Relaxed point defects in SrY2Te4 (Pnma)

Each is one defect in a periodic cell, named by the atoms that it adds and removes. Nearby atoms may have rearranged, and its site needn't be the most stable one. Unless it was free, the lattice is the bulk crystal's, which may come from another functional.

Sr in place of one Te atom (Sr13Te47Y24, charge +4), relaxed in r2SCAN+rVV10:
84
Lattice="0 -13.1938 0 -13.6077 0 0 0 0 -15.9603" pbc="T T T"
Te -11.846 -9.839 -15.432
Te -11.863 -5.486 -15.385
Te -11.823 -1.099 -15.436
Y -5.186 -12.008 -14.928
Te -8.075 -5.5 -14.732
Te -7.827 -0.851 -14.711
Te -7.779 -10.21 -14.587
Y -1.155 -9.827 -14.364
Y -1.174 -5.479 -14.412
Y -1.111 -1.112 -14.396
Y -5.984 -7.703 -14.164
Y -6.002 -3.347 -14.21
Sr -10.618 -12.038 -13.453
Sr -10.314 -7.675 -13.289
Sr -10.358 -3.294 -13.316
Te -4.045 -5.475 -13.176
Te -4.019 -9.922 -13.059
Te -4.03 -1.039 -13.111
Te -0.306 -12.075 -12.493
Te -0.355 -7.654 -12.476
Te -0.36 -3.276 -12.482
Sr -6.821 -13.132 -11.79
Te -7.271 -7.736 -11.426
Te -7.345 -3.158 -11.4
Te -10.739 -9.929 -10.782
Te -10.688 -0.979 -10.791
Te -10.774 -5.454 -10.728
Sr -3.09 -12.029 -10.566
Sr -3.41 -7.649 -10.637
Sr -3.373 -3.308 -10.636
Y -12.703 -12.053 -9.673
Y -12.686 -7.656 -9.729
Y -12.71 -3.285 -9.73
Y -7.939 -5.516 -9.506
Y -8.118 -9.604 -9.267
Te -1.174 -9.827 -9.176
Te -1.185 -5.472 -9.214
Te -1.197 -1.095 -9.183
Y -8.293 -1.482 -9
Te -5.27 -0.986 -8.81
Te -5.148 -9.942 -8.716
Te -5.019 -5.467 -8.596
Te -8.64 -12.071 -7.6
Te -8.602 -7.544 -7.304
Te -8.609 -3.593 -7.157
Te -12.305 -12.079 -6.665
Te -12.321 -7.71 -6.704
Te -12.317 -3.265 -6.711
Y -5.722 -12.046 -6.519
Y -5.589 -7.683 -6.5
Y -5.573 -3.33 -6.477
Y -0.807 -9.899 -6.177
Y -0.797 -5.488 -6.222
Y -0.797 -1.064 -6.183
Te -2.849 -12.088 -5.38
Te -2.779 -7.683 -5.322
Te -2.771 -3.277 -5.32
Sr -10.119 -9.886 -5.175
Sr -10.304 -5.535 -5.067
Sr -10.179 -1.103 -5.126
Te -6.566 -1.126 -4.701
Te -6.574 -9.83 -4.645
Te -6.309 -5.503 -4.538
Te -13.307 -9.885 -3.375
Te -13.324 -5.478 -3.399
Te -13.301 -1.079 -3.37
Sr -3.219 -9.842 -2.783
Sr -3.204 -1.117 -2.774
Sr -3.274 -5.49 -2.702
Te -9.668 -12.094 -2.606
Te -9.625 -7.694 -2.608
Te -9.622 -3.317 -2.619
Te -5.532 -12.089 -1.842
Y -7.571 -5.512 -1.792
Y -7.627 -1.128 -1.847
Y -7.657 -9.886 -1.749
Y -12.553 -12.066 -1.483
Y -12.526 -7.652 -1.485
Y -12.512 -3.313 -1.481
Te -5.53 -7.751 -1.213
Te -5.52 -3.26 -1.242
Te -1.825 -7.684 -0.478
Te -1.815 -3.266 -0.479
Te -2.013 -12.067 -0.379

Sr in place of one Te atom (Sr13Te47Y24, charge +3, atomic moments summing to 0.4 μB), relaxed in r2SCAN+rVV10:
84
Lattice="0 -13.1938 0 -13.6077 0 0 0 0 -15.9603" pbc="T T T"
Te -11.838 -9.847 -15.425
Te -11.853 -5.482 -15.382
Te -11.821 -1.101 -15.431
Y -5.223 -12.029 -14.92
Te -8.069 -5.503 -14.72
Te -7.832 -0.847 -14.701
Te -7.791 -10.224 -14.585
Y -1.153 -9.834 -14.386
Y -1.171 -5.476 -14.423
Y -1.113 -1.107 -14.414
Y -6.005 -3.329 -14.16
Y -5.993 -7.707 -14.126
Sr -10.607 -12.055 -13.405
Sr -10.297 -7.696 -13.273
Sr -10.318 -3.287 -13.297
Te -4.04 -5.486 -13.179
Te -4.029 -9.957 -13.067
Te -4.006 -1.041 -13.14
Te -0.339 -12.069 -12.509
Te -0.372 -7.659 -12.49
Te -0.394 -3.277 -12.489
Sr -6.733 -12.859 -11.844
Te -7.264 -7.783 -11.394
Te -7.301 -3.062 -11.379
Te -10.782 -9.939 -10.766
Te -10.783 -1.027 -10.775
Te -10.777 -5.465 -10.735
Sr -3.442 -7.674 -10.63
Sr -3.43 -3.299 -10.625
Sr -3.095 -12.051 -10.547
Y -12.738 -12.073 -9.69
Y -12.702 -7.663 -9.736
Y -12.73 -3.299 -9.736
Y -7.94 -5.489 -9.532
Y -8.099 -9.824 -9.315
Te -1.187 -9.827 -9.172
Te -1.212 -5.487 -9.213
Te -1.218 -1.12 -9.172
Y -8.277 -1.251 -9.071
Te -5.115 -9.982 -8.687
Te -5.225 -0.977 -8.747
Te -5.029 -5.487 -8.59
Te -8.592 -7.618 -7.403
Te -8.661 -12.062 -7.316
Te -8.607 -3.489 -7.258
Te -12.332 -12.086 -6.688
Te -12.315 -7.702 -6.715
Te -12.314 -3.279 -6.717
Y -5.684 -12.067 -6.477
Y -5.63 -7.698 -6.514
Y -5.608 -3.307 -6.517
Y -0.802 -9.892 -6.176
Y -0.797 -5.488 -6.215
Y -0.798 -1.084 -6.177
Te -2.823 -12.09 -5.336
Te -2.796 -7.686 -5.335
Te -2.793 -3.288 -5.325
Sr -10.127 -9.874 -5.193
Sr -10.209 -5.534 -5.157
Sr -10.164 -1.099 -5.165
Te -6.505 -9.833 -4.605
Te -6.34 -5.499 -4.56
Te -6.496 -1.148 -4.645
Te -13.285 -9.883 -3.376
Te -13.285 -5.482 -3.409
Te -13.287 -1.081 -3.372
Sr -3.242 -9.832 -2.79
Sr -3.226 -1.127 -2.778
Sr -3.294 -5.49 -2.716
Te -9.619 -3.322 -2.653
Te -9.666 -12.093 -2.625
Te -9.616 -7.687 -2.632
Te -5.533 -12.092 -1.812
Y -7.663 -9.885 -1.757
Y -7.571 -5.508 -1.795
Y -7.645 -1.131 -1.834
Y -12.55 -12.07 -1.478
Y -12.509 -7.651 -1.485
Y -12.505 -3.313 -1.487
Te -5.538 -7.75 -1.181
Te -5.532 -3.258 -1.205
Te -1.822 -7.683 -0.498
Te -1.818 -3.268 -0.499
Te -1.988 -12.061 -0.416

Y in place of one Te atom (Sr12Te47Y25, charge +1), relaxed in r2SCAN+rVV10:
84
Lattice="0 -13.1938 0 -13.6077 0 0 0 0 -15.9603" pbc="T T T"
Te -11.842 -9.838 -15.423
Te -11.864 -5.479 -15.393
Te -11.835 -1.077 -15.403
Te -8.011 -9.956 -14.68
Te -8.111 -5.49 -14.746
Te -7.988 -0.917 -14.608
Y -5.674 -11.923 -14.478
Y -1.155 -9.838 -14.437
Y -1.18 -5.472 -14.439
Y -1.152 -1.077 -14.442
Y -6.017 -7.667 -14.151
Y -6.065 -3.337 -14.115
Sr -10.504 -12.007 -13.336
Sr -10.3 -7.68 -13.26
Sr -10.375 -3.289 -13.3
Te -4.041 -5.457 -13.203
Te -3.986 -9.815 -13.139
Te -4.067 -1.041 -13.134
Te -0.372 -12.059 -12.526
Te -0.381 -7.652 -12.512
Te -0.397 -3.265 -12.514
Y -6.829 -0.315 -11.764
Te -7.236 -7.744 -11.391
Te -7.366 -3.291 -11.368
Te -10.812 -1.031 -10.801
Te -10.802 -9.898 -10.732
Te -10.812 -5.461 -10.715
Sr -3.408 -3.295 -10.654
Sr -3.259 -11.987 -10.618
Sr -3.487 -7.645 -10.642
Y -12.762 -12.052 -9.722
Y -12.734 -7.659 -9.748
Y -12.766 -3.27 -9.746
Y -7.942 -10.069 -9.563
Y -7.989 -5.548 -9.434
Te -1.212 -9.834 -9.196
Te -1.236 -5.47 -9.215
Te -1.262 -1.072 -9.189
Y -8.273 -1.269 -9.141
Te -5.224 -1.021 -8.807
Te -5.029 -9.924 -8.604
Te -5.041 -5.473 -8.579
Te -8.563 -7.816 -7.474
Te -8.619 -12.075 -7.332
Te -8.599 -3.478 -7.219
Te -12.319 -12.073 -6.721
Te -12.31 -7.683 -6.731
Te -12.313 -3.273 -6.741
Y -5.668 -12.081 -6.511
Y -5.645 -7.703 -6.503
Y -5.613 -3.295 -6.511
Y -0.793 -9.878 -6.191
Y -0.789 -5.477 -6.217
Y -0.777 -1.072 -6.191
Te -2.799 -12.086 -5.33
Te -2.777 -7.671 -5.304
Te -2.773 -3.273 -5.316
Sr -10.079 -9.892 -5.233
Sr -10.155 -5.549 -5.187
Sr -10.074 -1.097 -5.202
Te -6.414 -9.88 -4.576
Te -6.407 -1.118 -4.585
Te -6.322 -5.488 -4.546
Te -13.229 -9.872 -3.411
Te -13.246 -5.462 -3.42
Te -13.224 -1.077 -3.403
Sr -3.258 -9.855 -2.756
Sr -3.251 -1.09 -2.75
Te -9.583 -7.68 -2.655
Sr -3.285 -5.472 -2.712
Te -9.602 -12.087 -2.64
Te -9.572 -3.287 -2.649
Y -7.613 -9.867 -1.779
Y -7.563 -5.48 -1.789
Y -7.589 -1.079 -1.762
Y -12.479 -12.061 -1.498
Te -5.504 -12.082 -1.474
Y -12.47 -7.653 -1.505
Y -12.453 -3.285 -1.495
Te -5.51 -7.7 -1.207
Te -5.523 -3.256 -1.158
Te -1.82 -12.061 -0.508
Te -1.783 -7.662 -0.546
Te -1.778 -3.26 -0.536

Y in place of one Te atom (Sr12Te47Y25, charge +3, atomic moments summing to 1.1 μB), loosely relaxed in r2SCAN+rVV10:
84
Lattice="0 -13.1938 0 -13.6077 0 0 0 0 -15.9603" pbc="T T T"
Te -11.849 -9.833 -15.434
Te -11.871 -5.483 -15.399
Te -11.815 -1.081 -15.432
Y -5.521 -11.977 -14.674
Te -8.117 -5.498 -14.742
Te -7.931 -10.065 -14.64
Te -7.928 -0.881 -14.604
Y -1.161 -9.83 -14.421
Y -1.18 -5.474 -14.438
Y -1.106 -1.084 -14.441
Y -6.02 -7.685 -14.152
Y -6.036 -3.385 -14.181
Sr -10.58 -12.013 -13.377
Sr -10.321 -7.683 -13.274
Sr -10.409 -3.298 -13.315
Te -4.048 -5.472 -13.196
Te -4.023 -9.868 -13.116
Te -4.053 -1.05 -13.12
Te -0.353 -12.059 -12.52
Te -0.382 -7.651 -12.504
Te -0.391 -3.269 -12.51
Y -6.76 -0.329 -11.795
Te -7.257 -7.742 -11.399
Te -7.373 -3.269 -11.404
Te -10.799 -1.017 -10.803
Te -10.791 -9.909 -10.745
Te -10.805 -5.451 -10.72
Sr -3.172 -11.989 -10.596
Sr -3.463 -7.646 -10.644
Sr -3.378 -3.31 -10.645
Y -12.756 -12.048 -9.705
Y -12.724 -7.652 -9.747
Y -12.762 -3.279 -9.742
Y -8.017 -9.907 -9.437
Y -7.994 -5.567 -9.439
Te -1.202 -9.817 -9.19
Te -1.229 -5.471 -9.218
Te -1.254 -1.08 -9.19
Y -8.319 -1.291 -9.094
Te -5.271 -0.967 -8.87
Te -5.071 -9.926 -8.639
Te -5.052 -5.464 -8.592
Te -8.643 -12.07 -7.367
Te -8.579 -7.741 -7.407
Te -8.602 -3.495 -7.217
Te -12.329 -12.072 -6.707
Te -12.321 -7.687 -6.727
Te -12.32 -3.266 -6.734
Y -5.679 -12.052 -6.501
Y -5.613 -7.691 -6.497
Y -5.602 -3.313 -6.496
Y -0.807 -9.877 -6.191
Y -0.798 -5.476 -6.224
Y -0.794 -1.067 -6.194
Te -2.819 -12.083 -5.346
Te -2.779 -7.667 -5.314
Te -2.779 -3.268 -5.328
Sr -10.13 -9.887 -5.197
Sr -10.224 -5.535 -5.152
Sr -10.161 -1.093 -5.155
Te -6.468 -9.851 -4.593
Te -6.458 -1.113 -4.626
Te -6.332 -5.487 -4.549
Te -13.27 -9.868 -3.405
Te -13.283 -5.462 -3.42
Te -13.267 -1.072 -3.394
Sr -3.239 -9.84 -2.769
Sr -3.223 -1.096 -2.764
Sr -3.279 -5.473 -2.715
Te -9.631 -12.082 -2.626
Te -9.613 -7.676 -2.646
Te -9.599 -3.294 -2.641
Y -7.64 -9.853 -1.774
Y -7.575 -5.492 -1.794
Y -7.614 -1.094 -1.819
Te -5.515 -12.078 -1.625
Y -12.524 -12.053 -1.499
Y -12.505 -7.648 -1.505
Y -12.488 -3.295 -1.499
Te -5.524 -7.709 -1.201
Te -5.537 -3.243 -1.197
Te -1.891 -12.064 -0.461
Te -1.81 -7.666 -0.525
Te -1.802 -3.253 -0.514

Y in place of one Te atom (Sr12Te47Y25, charge +5), loosely relaxed in r2SCAN+rVV10:
84
Lattice="0 -13.1938 0 -13.6077 0 0 0 0 -15.9603" pbc="T T T"
Te -11.744 -1.076 -15.456
Te -11.831 -9.828 -15.437
Te -11.865 -5.478 -15.409
Y -5.26 -11.916 -14.87
Te -8.112 -5.501 -14.744
Te -7.822 -10.141 -14.629
Te -7.759 -0.819 -14.605
Y -1.13 -9.805 -14.378
Y -1.161 -5.477 -14.425
Y -1.004 -1.095 -14.441
Y -5.968 -3.48 -14.32
Y -6.005 -7.709 -14.158
Sr -10.58 -12.004 -13.413
Sr -10.356 -7.667 -13.269
Sr -10.463 -3.317 -13.312
Te -4.037 -5.485 -13.173
Te -3.982 -1.085 -13.181
Te -3.995 -9.856 -13.078
Te -0.316 -12.063 -12.505
Te -0.343 -7.633 -12.473
Te -0.36 -3.268 -12.491
Y -6.549 -0.642 -11.885
Te -7.29 -7.716 -11.413
Te -7.4 -3.329 -11.437
Te -10.761 -9.922 -10.754
Te -10.747 -0.992 -10.814
Te -10.792 -5.431 -10.695
Sr -3.121 -11.96 -10.604
Sr -3.424 -7.63 -10.619
Sr -3.318 -3.333 -10.629
Y -12.742 -12.036 -9.674
Y -12.692 -7.651 -9.713
Y -12.758 -3.274 -9.71
Y -7.997 -5.594 -9.409
Y -8.091 -9.675 -9.305
Te -1.19 -9.807 -9.183
Te -1.205 -5.474 -9.204
Te -1.265 -1.071 -9.183
Y -8.417 -1.422 -9
Te -5.39 -0.873 -9.028
Te -5.12 -9.895 -8.68
Te -5.056 -5.43 -8.596
Te -8.668 -12.067 -7.513
Te -8.615 -7.632 -7.289
Te -8.623 -3.563 -7.159
Te -12.339 -12.073 -6.675
Te -12.339 -7.692 -6.691
Te -12.334 -3.25 -6.709
Y -5.723 -11.999 -6.518
Y -5.582 -7.686 -6.499
Y -5.616 -3.372 -6.425
Y -0.829 -9.882 -6.185
Y -0.814 -5.472 -6.211
Y -0.821 -1.057 -6.184
Te -2.866 -12.08 -5.385
Te -2.787 -7.666 -5.308
Te -2.802 -3.261 -5.323
Sr -10.163 -9.893 -5.165
Sr -10.307 -5.53 -5.081
Sr -10.214 -1.082 -5.115
Te -6.551 -1.092 -4.713
Te -6.548 -9.825 -4.63
Te -6.341 -5.517 -4.531
Te -13.323 -9.877 -3.385
Te -13.328 -5.462 -3.399
Te -13.316 -1.056 -3.37
Sr -3.229 -9.831 -2.774
Sr -3.191 -1.089 -2.764
Sr -3.27 -5.48 -2.701
Te -9.663 -12.079 -2.597
Te -9.638 -7.685 -2.628
Te -9.619 -3.297 -2.628
Y -7.632 -1.099 -1.879
Te -5.538 -12.077 -1.791
Y -7.66 -9.853 -1.763
Y -7.608 -5.515 -1.797
Y -12.552 -12.039 -1.49
Y -12.53 -7.65 -1.498
Y -12.509 -3.295 -1.501
Te -5.542 -3.248 -1.296
Te -5.534 -7.718 -1.206
Te -1.822 -7.668 -0.489
Te -1.812 -3.245 -0.477
Te -1.989 -12.058 -0.373

Y in place of one Te atom (Sr12Te47Y25, charge +2, atomic moments summing to 0.6 μB), relaxed in r2SCAN+rVV10:
84
Lattice="0 -13.1938 0 -13.6077 0 0 0 0 -15.9603" pbc="T T T"
Te -11.845 -9.832 -15.434
Te -11.864 -5.477 -15.394
Te -11.829 -1.081 -15.415
Te -8.007 -9.974 -14.677
Te -8.113 -5.494 -14.743
Te -7.974 -0.918 -14.6
Y -5.638 -11.907 -14.497
Y -1.133 -1.079 -14.45
Y -1.152 -9.832 -14.441
Y -1.179 -5.474 -14.44
Y -6.019 -7.675 -14.156
Y -6.046 -3.363 -14.153
Sr -10.552 -12.006 -13.375
Sr -10.307 -7.681 -13.269
Sr -10.381 -3.288 -13.309
Te -4.043 -5.468 -13.201
Te -3.977 -9.807 -13.136
Te -4.058 -1.063 -13.143
Te -0.363 -12.057 -12.527
Te -0.379 -7.654 -12.51
Te -0.397 -3.263 -12.516
Y -6.787 -0.365 -11.761
Te -7.242 -7.74 -11.395
Te -7.367 -3.307 -11.377
Te -10.81 -1.015 -10.806
Te -10.789 -9.908 -10.738
Te -10.803 -5.454 -10.717
Sr -3.4 -3.299 -10.653
Sr -3.226 -11.989 -10.64
Sr -3.472 -7.644 -10.644
Y -12.731 -7.658 -9.755
Y -12.766 -3.272 -9.752
Y -12.764 -12.051 -9.716
Y -7.983 -9.94 -9.472
Y -7.986 -5.565 -9.431
Te -1.213 -9.83 -9.195
Te -1.229 -5.469 -9.219
Te -1.262 -1.071 -9.192
Y -8.321 -1.285 -9.087
Te -5.252 -0.994 -8.822
Te -5.048 -9.933 -8.621
Te -5.037 -5.473 -8.584
Te -8.562 -7.771 -7.417
Te -8.619 -12.055 -7.347
Te -8.587 -3.518 -7.208
Te -12.313 -12.077 -6.718
Te -12.305 -7.687 -6.74
Te -12.306 -3.27 -6.745
Y -5.659 -12.074 -6.496
Y -5.611 -7.701 -6.494
Y -5.597 -3.306 -6.504
Y -0.788 -9.88 -6.191
Y -0.783 -5.478 -6.222
Y -0.778 -1.073 -6.194
Te -2.795 -12.085 -5.329
Te -2.766 -7.673 -5.309
Te -2.767 -3.273 -5.321
Sr -10.105 -9.886 -5.203
Sr -10.189 -5.548 -5.159
Sr -10.112 -1.103 -5.17
Te -6.423 -9.869 -4.581
Te -6.42 -1.123 -4.6
Te -6.311 -5.491 -4.544
Te -13.233 -9.872 -3.41
Te -13.255 -5.459 -3.422
Te -13.23 -1.078 -3.405
Sr -3.252 -9.854 -2.757
Sr -3.239 -1.092 -2.751
Sr -3.275 -5.475 -2.717
Te -9.608 -12.087 -2.634
Te -9.587 -7.678 -2.649
Te -9.578 -3.295 -2.642
Y -7.614 -9.864 -1.774
Y -7.557 -5.49 -1.791
Y -7.592 -1.086 -1.778
Y -12.492 -12.06 -1.501
Te -5.512 -12.085 -1.5
Y -12.475 -7.647 -1.508
Y -12.462 -3.289 -1.496
Te -5.506 -7.703 -1.203
Te -5.523 -3.254 -1.178
Te -1.838 -12.062 -0.497
Te -1.785 -7.661 -0.545
Te -1.785 -3.262 -0.529

Y in place of one Te atom (Sr12Te47Y25, charge +4, atomic moments summing to 0.6 μB), loosely relaxed in r2SCAN+rVV10:
84
Lattice="0 -13.1938 0 -13.6077 0 0 0 0 -15.9603" pbc="T T T"
Te -11.836 -9.838 -15.424
Te -11.866 -5.484 -15.403
Te -11.769 -1.082 -15.437
Y -5.318 -11.929 -14.846
Te -8.108 -5.497 -14.759
Te -7.849 -10.127 -14.646
Te -7.78 -0.812 -14.598
Y -1.145 -9.817 -14.387
Y -1.168 -5.478 -14.428
Y -1.044 -1.095 -14.425
Y -5.983 -3.447 -14.275
Y -6.011 -7.703 -14.159
Sr -10.564 -12.025 -13.377
Sr -10.338 -7.677 -13.269
Sr -10.452 -3.317 -13.304
Te -4.04 -5.486 -13.181
Te -3.994 -1.057 -13.154
Te -4.012 -9.873 -13.081
Te -0.333 -12.057 -12.504
Te -0.358 -7.643 -12.483
Te -0.377 -3.278 -12.491
Y -6.621 -0.58 -11.806
Te -7.287 -7.727 -11.417
Te -7.399 -3.33 -11.44
Te -10.845 -1.033 -10.812
Te -10.778 -9.923 -10.748
Te -10.8 -5.452 -10.708
Sr -3.129 -11.991 -10.58
Sr -3.432 -7.643 -10.624
Sr -3.336 -3.327 -10.627
Y -12.747 -12.056 -9.678
Y -12.704 -7.659 -9.721
Y -12.756 -3.286 -9.71
Y -7.998 -5.569 -9.421
Y -8.076 -9.741 -9.341
Te -1.195 -9.817 -9.177
Te -1.212 -5.485 -9.199
Te -1.255 -1.088 -9.176
Y -8.393 -1.242 -9.09
Te -5.296 -0.966 -8.908
Te -5.111 -9.916 -8.676
Te -5.052 -5.455 -8.605
Te -8.666 -12.016 -7.418
Te -8.604 -7.657 -7.334
Te -8.619 -3.488 -7.248
Te -12.342 -12.075 -6.676
Te -12.334 -7.686 -6.698
Te -12.335 -3.257 -6.701
Y -5.704 -12.032 -6.521
Y -5.6 -7.679 -6.497
Y -5.626 -3.316 -6.507
Y -0.82 -9.881 -6.183
Y -0.813 -5.47 -6.206
Y -0.819 -1.066 -6.181
Te -2.848 -12.079 -5.365
Te -2.789 -7.669 -5.312
Te -2.81 -3.267 -5.33
Sr -10.157 -9.877 -5.172
Sr -10.252 -5.511 -5.131
Sr -10.186 -1.082 -5.14
Te -6.522 -1.103 -4.674
Te -6.513 -9.836 -4.622
Te -6.343 -5.485 -4.56
Te -13.309 -9.878 -3.382
Te -13.311 -5.466 -3.4
Te -13.303 -1.063 -3.371
Sr -3.23 -9.834 -2.775
Sr -3.199 -1.097 -2.769
Sr -3.273 -5.477 -2.713
Te -9.659 -12.076 -2.606
Te -9.628 -7.676 -2.64
Te -9.616 -3.294 -2.635
Y -7.632 -1.096 -1.859
Te -5.527 -12.077 -1.761
Y -7.649 -9.85 -1.78
Y -7.586 -5.505 -1.819
Y -12.547 -12.05 -1.481
Y -12.517 -7.654 -1.495
Y -12.503 -3.297 -1.495
Te -5.538 -3.241 -1.268
Te -5.526 -7.713 -1.212
Te -1.816 -7.67 -0.5
Te -1.81 -3.249 -0.487
Te -1.962 -12.065 -0.394

Y in place of one Sr atom (Sr11Te48Y25, charge +1), relaxed in r2SCAN+rVV10:
84
Lattice="0 -13.1938 0 -13.6077 0 0 0 0 -15.9603" pbc="T T T"
Te -11.861 -5.501 -15.373
Te -11.834 -9.973 -15.299
Te -11.835 -1.027 -15.296
Te -8.157 -9.946 -14.721
Te -8.102 -5.495 -14.747
Te -8.163 -1.039 -14.721
Y -1.207 -9.897 -14.452
Y -1.2 -5.498 -14.462
Y -1.21 -1.095 -14.452
Y -6.019 -12.09 -14.17
Y -6.046 -7.704 -14.155
Y -6.049 -3.282 -14.155
Y -10.303 -12.1 -13.254
Sr -10.326 -7.679 -13.265
Te -4.067 -5.495 -13.266
Sr -10.326 -3.325 -13.264
Te -4.058 -9.913 -13.215
Te -4.061 -1.079 -13.214
Te -0.329 -12.091 -12.557
Te -0.44 -7.694 -12.536
Te -0.442 -3.297 -12.536
Te -7.501 -12.094 -11.515
Te -7.253 -7.696 -11.407
Te -7.254 -3.297 -11.407
Te -10.846 -9.956 -10.84
Te -10.847 -1.042 -10.84
Sr -3.423 -12.093 -10.668
Sr -3.519 -7.687 -10.691
Te -10.839 -5.498 -10.687
Sr -3.519 -3.309 -10.69
Y -12.813 -12.094 -9.754
Y -12.819 -7.697 -9.779
Y -12.822 -3.3 -9.779
Y -8.014 -9.889 -9.484
Y -7.979 -5.496 -9.469
Y -8.014 -1.102 -9.483
Te -1.275 -9.894 -9.194
Te -1.276 -5.498 -9.198
Te -1.275 -1.098 -9.195
Te -5.073 -9.92 -8.606
Te -5.039 -5.498 -8.557
Te -5.072 -1.077 -8.607
Te -8.569 -12.091 -7.419
Te -8.566 -7.701 -7.414
Te -8.563 -3.29 -7.411
Te -12.295 -12.096 -6.755
Te -12.298 -7.707 -6.771
Te -12.297 -3.294 -6.769
Y -5.626 -12.095 -6.494
Y -5.616 -7.707 -6.493
Y -5.615 -3.287 -6.494
Y -0.767 -9.896 -6.185
Y -0.76 -5.498 -6.19
Y -0.766 -1.099 -6.186
Te -2.761 -12.094 -5.284
Sr -10.07 -9.894 -5.257
Te -2.757 -7.696 -5.28
Sr -10.075 -5.497 -5.26
Te -2.756 -3.298 -5.279
Sr -10.069 -1.099 -5.257
Te -6.372 -9.898 -4.555
Te -6.359 -5.497 -4.56
Te -6.373 -1.097 -4.554
Te -13.161 -9.894 -3.411
Te -13.153 -5.5 -3.411
Te -13.161 -1.11 -3.412
Te -9.569 -12.094 -2.702
Sr -3.279 -9.895 -2.719
Te -9.558 -7.697 -2.691
Sr -3.272 -5.495 -2.712
Te -9.557 -3.299 -2.692
Sr -3.28 -1.094 -2.719
Y -7.587 -9.906 -1.785
Y -7.564 -5.5 -1.784
Y -7.589 -1.093 -1.785
Y -12.424 -12.097 -1.494
Y -12.402 -7.706 -1.479
Y -12.402 -3.291 -1.477
Te -5.511 -12.096 -1.204
Te -5.51 -7.72 -1.19
Te -5.512 -3.278 -1.19
Te -1.757 -12.092 -0.57
Te -1.736 -7.71 -0.574
Te -1.738 -3.282 -0.573
